Relaxed structures from a DFT study of interstitial H in amorphous Ga-Zn oxide (Ga:Zn = 1:5)

They can include metastable forms and reference structures, such as a clean host or a free molecule. Learned potentials proposed many of the starting structures, and made any amorphous part.

A periodic cell (Ga12HO78Zn60, charge +1), relaxed in r2SCAN:
151
Lattice="12.4306 0 0 0 12.4306 0 0 0 12.4306" pbc="T T T"
O 4.778 3.188 0.25
Zn 5.019 5.148 0.667
Ga 7.581 7.519 0.661
Zn 5.848 1.637 0.849
O 9.111 6.535 0.782
Zn 3.159 2.392 0.932
O 5.545 10.42 0.885
Zn 0.366 1.568 0.975
Ga 3.952 11.338 1.045
Zn 10.081 2.954 1.092
Zn 0.512 7.091 1.104
O 0.848 9.026 1.105
Zn 10.114 12.045 1.385
O 4.196 0.719 1.497
O 10.014 10.004 1.619
O 11.87 0.176 1.924
O 3.833 7.888 1.923
O 1.629 2.735 2.018
O 11.136 4.225 2.229
Zn 10.28 6.019 2.218
O 7.285 8.464 2.228
Zn 11.727 9.408 2.214
Zn 5.323 9.09 2.348
O 8.389 12.035 2.294
Zn 2.309 9.068 2.438
Zn 0.628 4.336 2.462
O 4.741 5.073 2.526
O 1.667 5.989 2.494
O 11.584 7.397 2.594
O 3.139 10.789 2.58
Zn 8.34 10.157 2.736
O 6.29 1.927 2.793
O 9.088 2.537 2.791
Ga 3.508 6.406 2.909
Ga 7.942 1.112 3.185
Zn 4.651 0.926 3.354
Zn 5.577 3.643 3.466
Ga 12.275 12.376 3.701
Zn 8.661 4.096 3.846
O 9.023 6.024 3.778
Zn 7.923 7.607 3.838
Zn 2.042 2.335 3.93
Zn 0.447 6.925 3.929
O 12.051 10.502 3.925
Zn 11.052 2.806 4.049
O 1.488 0.545 4.248
O 5.317 9.606 4.192
O 1.734 8.303 4.253
O 3.895 2.955 4.449
O 0.509 3.538 4.379
Zn 3.853 10.822 4.438
O 10.925 0.911 4.527
O 3.983 6.569 4.731
O 8.771 9.277 4.652
O 6.964 3.951 4.841
Zn 10.524 9.77 4.8
O 4.795 0.117 5.011
O 7.848 0.493 4.955
O 10.098 3.973 5.35
Zn 3.914 4.752 5.4
Zn 10.201 5.922 5.351
Zn 5.165 8.186 5.392
Zn 0.927 9.678 5.385
O 6.948 7.355 5.542
O 12.156 6.174 5.612
Zn 9.615 0.477 5.825
O 2.51 10.718 5.846
Ga 0.595 4.5 5.921
Zn 7.032 5.554 5.884
Zn 2.498 7.209 5.907
Ga 6.364 0.082 5.975
Zn 1.865 0.109 6.117
Zn 4.479 2.265 6.224
O 2.235 5.196 6.325
Zn 7.731 2.943 6.432
O 11.575 9.431 6.395
Zn 8.37 8.329 6.512
O 6.231 1.749 6.929
O 9.758 7.016 6.919
O 0.156 0.006 7.047
O 2.913 1.501 7.008
O 9.279 1.981 7.028
Zn 11.749 7.63 7.106
Zn 10.537 3.409 7.212
O 4.679 4.207 7.158
O 1.552 8.297 7.168
O 4.449 8.289 7.182
Zn 11.397 11.074 7.34
O 6.378 11.29 7.318
O 0.128 3.47 7.404
Zn 3.066 9.672 7.37
O 7.79 4.761 7.48
O 9.562 11.637 7.575
Zn 3.011 4.594 8.116
Zn 0.121 1.512 8.165
Zn 7.969 10.816 8.287
Zn 6.115 4.703 8.438
Zn 9.339 5.712 8.354
O 7.699 8.833 8.364
H 4.65 6.584 8.519
Zn 5.745 8.499 8.547
Zn 9.561 0.939 8.623
Ga 3.249 1.378 8.769
Zn 6.33 1.791 8.887
Zn 0.043 4.919 8.91
O 12.016 6.943 8.918
O 3.553 10.675 8.934
Zn 5.294 11.493 8.941
O 10.518 4.313 8.955
Zn 1.52 7.643 8.977
O 5.434 6.459 9.085
O 1.958 5.754 9.17
O 4.791 0.826 9.499
O 1.574 1.027 9.5
O 11.146 1.438 9.553
O 3.119 3.146 9.592
O 8.029 1.25 9.716
O 6.243 3.511 9.959
Zn 8.428 8.254 10.02
O 9.467 6.653 10.173
O 6.95 11.116 10.187
O 1.864 8.708 10.543
O 5 8.812 10.501
Ga 3.35 9.753 10.513
Ga 1.571 2.593 10.569
Zn 10.902 3.14 10.636
O 0.397 3.927 10.644
Ga 11.306 7.217 10.594
Zn 4.511 3.747 10.831
Zn 4.892 6.929 11.031
Zn 7.704 2.821 11.061
Zn 1.762 5.636 11.118
O 11.037 8.932 11.077
Ga 7.901 12.429 11.124
Zn 11.189 0.267 11.164
Zn 1.798 12.25 11.163
O 0.133 11.44 11.357
O 3.673 5.5 11.569
Zn 6.248 9.934 11.633
Zn 9.048 5.497 11.658
Zn 0.439 9.594 11.664
O 9.254 3.672 11.771
O 0.097 6.443 11.783
O 7.93 8.845 11.776
O 3.211 11.095 11.793
O 9.505 11.757 11.761
O 1.906 1.602 12.067
Zn 9.711 9.787 12.149
O 7.333 1.302 12.259
O 11.216 1.937 12.316
O 6.315 6.417 12.319

A periodic cell (Ga12HO78Zn60, charge +1), relaxed in HSE06:
151
Lattice="12.4306 0 0 0 12.4306 0 0 0 12.4306" pbc="T T T"
O 4.768 3.19 0.253
Zn 5.003 5.152 0.671
Ga 7.576 7.52 0.663
Zn 5.849 1.652 0.847
O 9.094 6.527 0.782
Zn 3.157 2.361 0.932
O 5.543 10.413 0.88
Zn 0.364 1.557 0.98
Ga 3.959 11.333 1.039
Zn 10.086 2.973 1.084
Zn 0.511 7.104 1.098
O 0.844 9.035 1.098
Zn 10.107 12.041 1.393
O 4.209 0.708 1.493
O 10.015 10.007 1.618
O 11.865 0.173 1.937
O 3.826 7.882 1.927
O 1.629 2.727 2.018
O 11.137 4.238 2.215
Zn 10.278 6.029 2.211
O 7.284 8.46 2.225
Zn 11.73 9.417 2.216
Zn 5.316 9.089 2.349
O 8.389 12.038 2.312
Zn 2.31 9.072 2.431
Zn 0.629 4.327 2.458
O 4.732 5.08 2.53
O 1.663 5.986 2.489
O 11.582 7.404 2.582
O 3.153 10.786 2.574
Zn 8.346 10.155 2.741
O 6.302 1.935 2.786
O 9.097 2.536 2.792
Ga 3.499 6.407 2.913
Ga 7.95 1.119 3.189
Zn 4.686 0.92 3.345
Zn 5.575 3.646 3.466
Ga 12.271 12.368 3.708
Zn 8.671 4.099 3.842
O 9.029 6.028 3.775
Zn 7.931 7.613 3.836
Zn 2.032 2.332 3.93
Zn 0.444 6.927 3.911
O 12.049 10.499 3.931
Zn 11.053 2.795 4.061
O 5.31 9.588 4.194
O 1.475 0.546 4.257
O 1.726 8.301 4.251
O 3.896 2.959 4.449
O 0.505 3.542 4.378
Zn 3.862 10.817 4.439
O 10.926 0.9 4.537
O 3.97 6.562 4.731
O 8.782 9.278 4.651
O 6.973 3.957 4.83
Zn 10.537 9.76 4.825
O 4.813 0.112 5
O 7.842 0.51 4.958
O 10.1 3.973 5.35
Zn 10.208 5.919 5.342
Zn 3.891 4.749 5.406
Zn 5.169 8.168 5.394
Zn 0.937 9.673 5.396
O 6.956 7.348 5.535
O 12.158 6.176 5.6
Zn 9.607 0.486 5.831
O 2.518 10.718 5.847
Ga 0.585 4.501 5.916
Zn 7.051 5.55 5.88
Zn 2.481 7.203 5.899
Ga 6.365 0.094 5.979
Zn 1.861 0.103 6.122
Zn 4.474 2.27 6.223
O 2.218 5.195 6.325
Zn 7.726 2.946 6.43
O 11.582 9.434 6.415
Zn 8.364 8.32 6.513
O 6.227 1.758 6.929
O 9.755 7.008 6.911
O 2.92 1.495 7.012
O 9.276 1.988 7.03
Zn 11.737 7.624 7.103
O 0.159 12.425 7.063
Zn 10.538 3.409 7.213
O 4.668 4.212 7.16
O 1.566 8.305 7.168
O 4.468 8.29 7.187
O 6.383 11.315 7.327
O 0.125 3.472 7.395
Zn 3.084 9.671 7.367
Zn 11.403 11.065 7.383
O 7.782 4.763 7.483
O 9.568 11.636 7.585
Zn 2.996 4.593 8.114
Zn 0.124 1.502 8.172
Zn 7.963 10.822 8.291
Zn 6.107 4.703 8.438
Zn 9.337 5.712 8.357
O 7.709 8.839 8.369
H 4.666 6.6 8.506
Zn 9.556 0.944 8.62
Zn 5.752 8.499 8.559
Ga 3.247 1.393 8.769
Zn 6.327 1.792 8.89
O 10.521 4.319 8.949
Zn 0.039 4.916 8.912
O 12.01 6.948 8.914
O 3.568 10.662 8.94
Zn 5.292 11.508 8.948
Zn 1.51 7.643 8.97
O 5.434 6.46 9.082
O 1.948 5.755 9.166
O 4.783 0.838 9.494
O 1.581 1.036 9.502
O 11.142 1.44 9.55
O 3.113 3.149 9.599
O 8.026 1.24 9.714
O 6.244 3.513 9.958
Zn 8.452 8.26 10.023
O 9.473 6.651 10.175
O 6.949 11.12 10.198
O 1.864 8.717 10.53
O 4.996 8.807 10.507
Ga 3.352 9.749 10.514
Ga 1.572 2.589 10.574
Zn 10.908 3.137 10.636
O 0.404 3.922 10.645
Ga 11.308 7.221 10.588
Zn 4.512 3.742 10.835
Zn 4.901 6.92 11.031
Zn 7.708 2.809 11.055
Zn 1.76 5.634 11.108
O 11.022 8.934 11.059
Ga 7.901 12.429 11.125
Zn 11.187 0.27 11.165
Zn 1.801 12.247 11.161
O 0.134 11.442 11.336
O 3.673 5.498 11.567
Zn 0.435 9.597 11.649
Zn 6.249 9.923 11.631
Zn 9.039 5.5 11.659
O 9.253 3.676 11.758
O 0.095 6.452 11.775
O 7.933 8.84 11.776
O 3.212 11.089 11.792
O 9.501 11.761 11.76
O 1.9 1.597 12.065
O 7.323 1.297 12.249
Zn 9.711 9.792 12.153
O 11.218 1.935 12.321
O 6.314 6.417 12.326

A periodic cell (Ga12HO78Zn60, charge -1), relaxed in r2SCAN:
151
Lattice="12.4306 0 0 0 12.4306 0 0 0 12.4306" pbc="T T T"
O 4.817 3.113 0.169
Zn 5.194 5.015 0.616
O 9.289 6.579 0.75
Ga 7.719 7.507 0.726
Zn 5.885 1.59 0.814
Zn 0.361 1.568 0.882
Zn 3.175 2.422 0.913
Zn 10.061 2.993 1.054
Zn 0.504 7.167 1.086
O 5.628 10.618 1.11
Ga 3.939 11.339 1.051
O 0.889 9.084 1.186
Zn 10.139 12.012 1.315
O 4.182 0.734 1.442
O 9.995 9.989 1.59
O 11.864 0.212 1.881
O 1.634 2.725 1.984
O 3.883 7.917 2.006
O 11.209 4.192 2.23
Zn 10.376 6.004 2.207
O 7.299 8.44 2.256
Zn 11.704 9.425 2.253
O 8.449 12.064 2.303
Zn 0.702 4.368 2.44
O 4.745 4.988 2.432
Zn 5.363 9.136 2.376
O 1.708 6.022 2.471
Zn 2.34 9.074 2.513
O 11.652 7.407 2.634
O 3.13 10.839 2.618
O 9.023 2.665 2.737
O 6.294 1.888 2.772
Ga 3.556 6.348 2.849
Zn 8.405 10.18 2.79
Zn 4.772 0.711 3.231
Ga 8.011 1.166 3.157
Zn 5.577 3.604 3.472
O 9.127 6.041 3.748
Ga 12.239 12.413 3.657
Zn 2.033 2.332 3.903
Zn 8.617 4.161 3.928
Zn 7.984 7.565 3.854
O 11.989 10.559 3.935
Zn 11.096 2.941 3.968
Zn 0.531 6.966 3.968
O 1.475 0.543 4.218
O 5.319 9.67 4.224
O 1.792 8.363 4.345
O 10.937 1.058 4.419
O 0.597 3.616 4.384
O 3.868 3.018 4.45
Zn 3.809 10.803 4.512
O 8.762 9.289 4.641
O 3.997 6.47 4.657
O 7.932 0.571 4.931
O 6.911 4.003 4.859
O 4.873 0.138 4.985
Zn 10.489 9.862 4.964
Zn 5.179 8.083 5.19
O 10.127 4.005 5.342
Zn 10.261 5.949 5.359
Zn 3.92 4.698 5.475
O 6.93 7.242 5.485
Zn 0.902 9.704 5.46
O 12.221 6.197 5.64
Zn 9.768 0.558 5.813
Ga 6.486 0.165 5.962
Zn 4.405 1.918 5.951
Ga 0.658 4.53 5.961
Zn 2.612 7.234 5.995
O 2.514 10.774 5.965
Zn 1.652 0.11 6.106
Zn 6.562 5.497 6.111
O 2.295 5.216 6.418
O 11.618 9.495 6.428
Zn 7.713 3.062 6.487
Zn 8.314 8.173 6.506
O 2.818 1.511 6.89
O 6.152 1.85 6.854
O 9.818 7.037 6.919
O 4.312 8.123 6.917
O 12.367 0.031 6.953
O 9.245 2.041 7.035
Zn 10.53 3.447 7.215
O 4.942 4.816 7.236
Zn 11.766 7.709 7.163
O 1.533 8.319 7.239
O 6.444 11.409 7.313
O 0.126 3.489 7.408
Zn 3.091 9.616 7.4
O 9.595 11.693 7.351
O 7.825 4.829 7.521
Zn 8.12 10.657 7.831
Zn 11.503 10.965 7.831
Zn 0.043 1.498 8.129
Zn 3.24 4.941 8.185
O 7.585 8.871 8.216
Zn 5.56 8.361 8.324
Zn 9.376 5.764 8.387
Zn 9.5 0.872 8.562
Ga 3.226 1.464 8.633
Zn 6.318 5.069 8.739
Zn 6.282 1.809 8.815
Zn 0.069 4.968 8.914
O 10.547 4.343 8.959
O 11.972 6.966 8.992
O 4.194 9.939 8.999
Zn 5.463 11.429 9.034
Zn 1.43 7.739 9.073
O 1.979 5.858 9.227
O 4.724 0.757 9.314
H 11.475 10.444 9.284
O 1.582 1.042 9.429
O 11.075 1.441 9.519
O 3.151 3.203 9.462
O 6.197 6.877 9.469
O 7.962 1.191 9.671
O 6.262 3.509 9.91
Zn 7.884 7.946 9.953
O 9.388 6.675 10.207
O 6.808 11.107 10.432
Ga 1.602 2.633 10.472
O 1.811 8.893 10.543
Zn 10.885 3.176 10.612
O 0.422 3.944 10.607
Ga 11.222 7.196 10.68
Ga 3.464 9.602 10.718
Zn 4.521 3.701 10.769
Zn 7.738 2.782 11.005
Zn 11.186 0.249 11.084
Zn 5.118 6.849 11.124
Ga 7.891 12.398 11.127
Zn 1.827 5.666 11.153
Zn 1.852 12.3 11.159
O 4.84 8.677 11.431
O 11.137 8.845 11.374
O 3.792 5.452 11.524
O 0.194 11.59 11.609
O 9.221 3.719 11.742
Zn 8.733 5.521 11.675
Zn 0.429 9.702 11.734
O 3.298 11.166 11.744
O 9.518 11.732 11.726
O 0.152 6.422 11.803
O 7.898 8.771 11.77
Zn 6.261 9.932 11.873
O 1.953 1.684 11.991
Zn 9.639 9.736 12.09
O 7.41 1.314 12.268
O 11.196 1.977 12.266
O 6.659 6.149 12.361

A periodic cell (Ga12HO78Zn60, charge -1), relaxed in HSE06:
151
Lattice="12.4306 0 0 0 12.4306 0 0 0 12.4306" pbc="T T T"
O 4.806 3.116 0.178
Zn 5.174 5.021 0.623
Ga 7.716 7.505 0.726
Zn 5.887 1.607 0.809
O 9.278 6.576 0.754
Zn 0.355 1.545 0.879
Zn 3.172 2.388 0.916
Zn 10.067 3.003 1.045
Ga 3.947 11.331 1.044
Zn 0.506 7.176 1.081
O 5.627 10.607 1.104
O 0.887 9.089 1.185
Zn 10.133 12.005 1.317
O 4.196 0.719 1.435
O 9.995 9.986 1.589
O 11.858 0.203 1.895
O 1.632 2.712 1.983
O 3.877 7.914 2.012
O 11.21 4.194 2.225
Zn 10.375 6.009 2.207
O 7.299 8.431 2.253
Zn 11.705 9.429 2.259
O 8.451 12.064 2.32
Zn 0.706 4.356 2.434
O 4.745 4.999 2.441
Zn 5.361 9.133 2.378
O 1.709 6.016 2.466
Zn 2.341 9.078 2.511
O 11.654 7.407 2.624
O 3.147 10.837 2.612
O 9.021 2.666 2.731
O 6.301 1.891 2.764
Zn 8.412 10.172 2.791
Ga 3.551 6.351 2.854
Zn 4.812 0.687 3.216
Ga 8.015 1.172 3.153
Zn 5.571 3.603 3.474
O 9.129 6.043 3.745
Ga 12.235 12.409 3.666
Zn 2.025 2.331 3.902
Zn 8.623 4.163 3.924
Zn 7.988 7.568 3.855
O 11.982 10.557 3.947
Zn 11.102 2.943 3.97
Zn 0.535 6.966 3.953
O 1.466 0.544 4.224
O 5.316 9.658 4.226
O 1.786 8.363 4.347
O 10.942 1.058 4.424
O 0.601 3.624 4.384
O 3.867 3.024 4.458
Zn 3.814 10.796 4.514
O 8.777 9.285 4.644
O 3.989 6.47 4.656
O 7.916 0.588 4.926
O 6.915 4.006 4.852
O 4.886 0.135 4.977
Zn 10.498 9.865 4.99
Zn 5.183 8.074 5.196
O 10.13 4.005 5.338
Zn 10.264 5.944 5.35
Zn 3.906 4.704 5.481
O 6.934 7.237 5.482
Zn 0.909 9.693 5.484
O 12.222 6.198 5.63
Zn 9.745 0.58 5.802
Zn 4.402 1.903 5.938
Ga 6.485 0.174 5.967
Ga 0.653 4.535 5.956
Zn 2.615 7.239 5.998
O 2.521 10.771 5.968
Zn 1.664 0.108 6.109
Zn 6.569 5.492 6.107
O 2.284 5.221 6.419
Zn 7.705 3.066 6.486
Zn 8.314 8.162 6.507
O 11.619 9.494 6.457
O 2.831 1.507 6.901
O 6.149 1.851 6.856
O 9.817 7.025 6.913
O 4.319 8.126 6.92
O 12.39 0.026 6.969
O 9.242 2.053 7.035
Zn 10.534 3.449 7.212
O 4.937 4.828 7.235
Zn 11.756 7.697 7.16
O 1.543 8.328 7.242
O 6.439 11.425 7.318
O 9.576 11.7 7.329
O 0.126 3.496 7.398
Zn 3.101 9.616 7.402
O 7.823 4.831 7.523
Zn 8.106 10.67 7.839
Zn 11.482 10.979 7.834
Zn 0.052 1.493 8.136
Zn 3.224 4.928 8.18
O 7.596 8.874 8.211
Zn 5.565 8.362 8.328
Zn 9.381 5.762 8.391
Zn 9.5 0.875 8.549
Ga 3.229 1.47 8.639
Zn 6.313 5.066 8.732
Zn 6.282 1.808 8.82
Zn 0.068 4.964 8.919
O 10.552 4.344 8.955
O 11.969 6.966 8.99
O 4.198 9.942 9.003
Zn 5.458 11.436 9.043
Zn 1.423 7.736 9.07
O 1.978 5.861 9.227
O 4.722 0.763 9.317
H 11.382 10.556 9.334
O 1.593 1.049 9.433
O 11.073 1.441 9.511
O 3.152 3.202 9.471
O 6.202 6.876 9.467
O 7.965 1.179 9.667
O 6.264 3.51 9.911
Zn 7.89 7.944 9.951
O 9.395 6.674 10.21
O 6.807 11.109 10.436
Ga 1.608 2.629 10.477
O 1.811 8.908 10.527
Zn 10.892 3.166 10.612
O 0.434 3.939 10.608
Ga 11.226 7.2 10.677
Ga 3.462 9.602 10.715
Zn 4.529 3.697 10.777
Zn 7.746 2.769 10.997
Zn 11.183 0.231 11.065
Zn 1.828 5.661 11.145
Zn 5.134 6.849 11.127
Ga 7.892 12.396 11.124
Zn 1.859 12.3 11.159
O 4.831 8.674 11.422
O 11.136 8.847 11.361
O 3.8 5.452 11.521
O 0.203 11.598 11.616
O 9.22 3.72 11.731
Zn 8.738 5.522 11.681
Zn 0.428 9.706 11.729
O 3.3 11.159 11.743
O 9.512 11.731 11.727
O 0.152 6.427 11.797
O 7.897 8.765 11.771
Zn 6.257 9.922 11.865
O 1.951 1.68 11.989
Zn 9.642 9.733 12.089
O 7.399 1.308 12.253
O 11.195 1.968 12.265
O 6.655 6.149 12.371

A periodic cell (Ga12HO78Zn60, charge -1), relaxed in r2SCAN:
151
Lattice="12.4306 0 0 0 12.4306 0 0 0 12.4306" pbc="T T T"
O 4.82 3.094 0.18
Zn 5.191 5.01 0.62
O 9.289 6.65 0.708
Ga 7.692 7.552 0.698
Zn 5.852 1.5 0.767
Zn 0.353 1.622 0.942
Zn 3.179 2.407 0.931
Zn 10.032 3.005 1.082
Zn 0.492 7.135 1.094
Ga 3.917 11.297 1.08
O 0.856 9.064 1.153
O 5.615 10.601 1.185
Zn 10.129 11.999 1.351
O 4.155 0.705 1.451
O 9.975 9.963 1.574
O 11.884 0.188 1.882
O 1.641 2.735 2.01
O 3.844 7.897 2.006
O 11.181 4.191 2.248
Zn 10.339 6.006 2.17
Zn 11.681 9.397 2.211
O 7.275 8.419 2.264
O 4.726 4.975 2.431
Zn 5.333 9.098 2.381
O 8.456 12.028 2.353
Zn 0.668 4.356 2.468
O 1.681 6.003 2.466
Zn 2.31 9.065 2.498
O 11.627 7.395 2.64
O 6.277 1.863 2.744
O 3.088 10.824 2.655
O 9.036 2.604 2.783
Zn 8.345 10.134 2.75
Ga 3.535 6.33 2.853
Zn 4.774 0.671 3.235
Ga 7.963 1.129 3.169
Zn 5.56 3.58 3.455
O 9.102 5.995 3.714
Ga 12.256 12.383 3.663
Zn 7.943 7.504 3.836
Zn 2.038 2.33 3.924
Zn 8.595 4.123 3.936
O 12.023 10.519 3.936
Zn 11.073 2.891 4.003
Zn 0.515 6.94 3.963
O 1.475 0.539 4.235
O 5.318 9.64 4.235
O 1.78 8.329 4.331
O 0.57 3.586 4.402
O 10.955 0.992 4.486
O 3.86 3.017 4.454
Zn 3.814 10.773 4.514
O 8.769 9.215 4.615
O 3.981 6.455 4.657
Zn 10.509 9.743 4.812
O 7.854 0.528 4.946
O 6.886 3.982 4.856
O 4.842 0.129 5.002
Zn 5.173 8.062 5.209
O 10.114 3.987 5.346
Zn 10.229 5.928 5.329
Zn 3.912 4.691 5.486
O 6.918 7.212 5.472
Zn 0.939 9.645 5.487
O 12.199 6.177 5.631
Zn 9.639 0.576 5.785
Ga 6.433 0.102 6.03
Zn 4.431 1.94 5.957
Ga 0.647 4.518 5.969
Zn 2.615 7.225 6.003
O 2.522 10.746 5.978
Zn 1.778 0.122 6.107
Zn 6.547 5.483 6.119
O 2.279 5.211 6.423
O 11.563 9.44 6.407
Zn 7.677 3.06 6.503
Zn 8.308 8.211 6.468
O 2.836 1.573 6.907
O 6.153 1.837 6.869
O 9.799 7.016 6.884
O 4.289 8.102 6.93
O 9.232 2.047 7.021
O 0.134 0.053 7.091
Zn 11.742 7.629 7.137
Zn 10.498 3.474 7.231
O 4.932 4.803 7.243
O 1.506 8.338 7.209
Zn 11.388 11.099 7.304
O 0.101 3.502 7.426
Zn 3.125 9.628 7.436
O 6.383 11.382 7.39
O 9.58 11.711 7.434
O 7.806 4.819 7.531
Zn 8.059 10.718 8.135
Zn 0.081 1.576 8.191
Zn 3.233 4.934 8.195
O 7.578 8.807 8.163
Zn 5.577 8.381 8.307
Zn 9.338 5.791 8.388
Zn 9.507 0.945 8.584
Ga 3.251 1.487 8.653
Zn 6.286 1.841 8.834
Zn 6.308 5.097 8.761
Zn 0.053 4.977 8.933
O 10.522 4.368 8.974
O 11.951 6.972 8.984
Zn 1.424 7.731 9.04
O 4.199 9.932 9.04
O 1.958 5.856 9.22
O 4.748 0.779 9.316
Zn 5.535 11.413 9.283
O 1.612 1.082 9.458
O 11.084 1.487 9.541
O 3.154 3.229 9.488
O 6.159 6.889 9.495
O 7.989 1.303 9.688
O 6.258 3.544 9.941
Zn 7.843 8.016 9.958
O 7.478 10.979 9.997
O 9.339 6.7 10.203
Ga 1.618 2.657 10.511
O 1.812 8.839 10.529
Zn 10.869 3.222 10.639
O 0.421 3.961 10.63
Ga 11.171 7.22 10.664
Zn 4.521 3.726 10.791
Ga 3.451 9.59 10.756
Zn 7.714 2.789 11.057
Zn 5.093 6.874 11.147
H 5.462 11.465 11.122
Ga 7.973 12.39 11.055
Zn 11.19 0.336 11.156
Zn 1.804 5.703 11.152
O 11.085 8.935 11.197
Zn 1.814 12.308 11.174
O 0.139 11.515 11.307
O 4.837 8.694 11.496
O 3.766 5.466 11.551
Zn 8.679 5.541 11.675
Zn 0.429 9.672 11.704
O 9.199 3.741 11.789
O 0.102 6.459 11.788
O 7.82 8.854 11.784
Zn 6.195 10.097 11.795
O 9.573 11.795 11.808
O 3.074 11.047 11.883
O 1.924 1.677 12.026
Zn 9.612 9.773 12.05
O 7.389 1.239 12.236
O 11.21 2.025 12.301
O 6.658 6.148 12.37

A periodic cell (Ga12HO78Zn60, charge -1), relaxed in HSE06:
151
Lattice="12.4306 0 0 0 12.4306 0 0 0 12.4306" pbc="T T T"
O 6.493 6.208 0.018
O 7.932 1.761 0.132
O 4.87 3.058 0.173
Zn 6.078 1.578 0.736
Zn 5.146 4.977 0.658
Ga 7.649 7.472 0.707
O 9.258 6.618 0.792
Zn 3.23 2.31 0.927
Zn 9.688 2.72 0.915
Zn 0.308 1.65 0.969
O 5.609 10.473 1.011
Ga 3.986 11.314 0.995
Zn 0.468 7.118 1.066
O 0.838 9.051 1.119
O 4.268 0.68 1.428
Zn 10.088 11.971 1.36
O 9.971 9.954 1.556
O 11.81 0.221 1.924
O 1.677 2.696 2.002
O 3.825 7.845 1.952
O 11.184 4.12 2.231
Zn 10.354 5.896 2.204
Zn 11.67 9.366 2.205
O 7.275 8.39 2.258
Zn 5.32 9.052 2.315
O 1.656 5.973 2.436
Zn 2.317 9.049 2.439
O 8.405 11.997 2.367
Zn 0.657 4.302 2.451
O 4.656 4.913 2.46
O 3.134 10.798 2.541
O 11.607 7.363 2.599
Zn 8.34 10.094 2.743
O 6.328 1.864 2.769
O 9.07 2.564 2.844
Ga 3.499 6.304 2.835
Zn 4.857 0.655 3.204
Ga 7.997 1.106 3.213
Zn 5.547 3.55 3.479
O 9.089 5.965 3.728
Ga 12.208 12.374 3.685
Zn 7.96 7.497 3.843
Zn 2.025 2.295 3.914
Zn 11.023 2.865 3.92
Zn 0.5 6.914 3.918
O 11.995 10.499 3.913
Zn 8.582 4.098 3.955
O 1.436 0.509 4.238
O 5.278 9.608 4.16
O 1.751 8.32 4.273
O 0.567 3.549 4.388
Zn 3.8 10.775 4.431
O 3.857 2.981 4.483
O 10.937 0.965 4.561
O 3.959 6.45 4.635
O 8.764 9.217 4.614
Zn 10.499 9.744 4.835
O 6.876 3.966 4.878
O 4.894 0.102 4.972
O 7.9 0.525 4.988
Zn 5.172 8.059 5.185
Zn 10.219 5.882 5.333
O 10.101 3.939 5.356
Zn 0.921 9.648 5.43
Zn 3.892 4.682 5.466
O 6.917 7.227 5.48
O 12.192 6.148 5.597
Zn 9.647 0.607 5.899
Ga 0.636 4.481 5.939
O 2.514 10.743 5.894
Ga 6.462 0.101 6.022
Zn 4.424 1.873 5.95
Zn 2.605 7.211 5.957
Zn 1.717 0.091 6.11
Zn 6.557 5.488 6.105
O 2.258 5.195 6.401
O 11.562 9.473 6.417
Zn 7.655 3.056 6.541
Zn 8.284 8.243 6.49
O 9.789 7.036 6.842
O 2.853 1.479 6.919
O 6.141 1.8 6.91
O 4.305 8.103 6.913
O 9.189 2.036 7.139
Zn 11.743 7.633 7.062
O 1.52 8.338 7.148
O 0.099 12.417 7.13
Zn 10.52 3.429 7.221
O 4.923 4.807 7.216
Zn 3.114 9.623 7.337
O 0.126 3.458 7.402
Zn 11.311 11.068 7.425
O 6.432 11.356 7.351
O 7.803 4.829 7.531
O 9.524 11.683 7.663
Zn 0.047 1.527 8.206
Zn 3.218 4.91 8.164
O 7.57 8.823 8.216
Zn 9.377 5.784 8.329
Zn 5.555 8.358 8.325
Zn 7.975 10.73 8.383
Zn 9.401 0.955 8.736
Ga 3.219 1.474 8.664
Zn 6.283 5.09 8.731
Zn 6.241 1.832 8.886
O 10.58 4.397 8.91
Zn 0.082 4.977 8.888
O 12.004 7.005 8.896
Zn 1.461 7.741 8.982
O 4.132 10.002 8.95
Zn 5.423 11.455 9.05
O 1.975 5.869 9.194
O 4.697 0.767 9.373
O 1.586 1.093 9.466
O 3.16 3.216 9.482
O 6.136 6.859 9.493
O 11.058 1.474 9.556
O 7.866 1.265 9.85
O 6.243 3.557 9.928
Zn 7.828 7.9 9.947
O 9.445 6.76 10.118
O 7.037 11.053 10.202
Ga 1.634 2.655 10.521
Ga 11.259 7.325 10.547
O 1.781 8.908 10.46
Zn 10.961 3.21 10.624
O 0.459 3.975 10.615
Ga 3.419 9.638 10.658
Zn 4.516 3.723 10.81
Zn 7.767 2.961 11.008
Zn 1.793 5.685 11.122
O 11.077 9.011 11.113
Zn 11.099 0.311 11.193
Zn 5.061 6.867 11.177
Zn 1.789 12.319 11.185
O 4.841 8.73 11.275
Ga 7.747 0.12 11.374
O 0.114 11.552 11.385
O 9.354 3.835 11.619
O 3.732 5.441 11.555
Zn 9.125 5.638 11.644
O 0.1 6.516 11.719
Zn 0.41 9.695 11.693
Zn 6.296 9.968 11.715
O 3.233 11.16 11.73
O 7.883 8.734 11.757
O 9.411 11.783 11.807
O 1.922 1.683 12.028
Zn 9.593 9.761 12.045
H 6.235 0.07 12.053
O 11.184 1.977 12.303
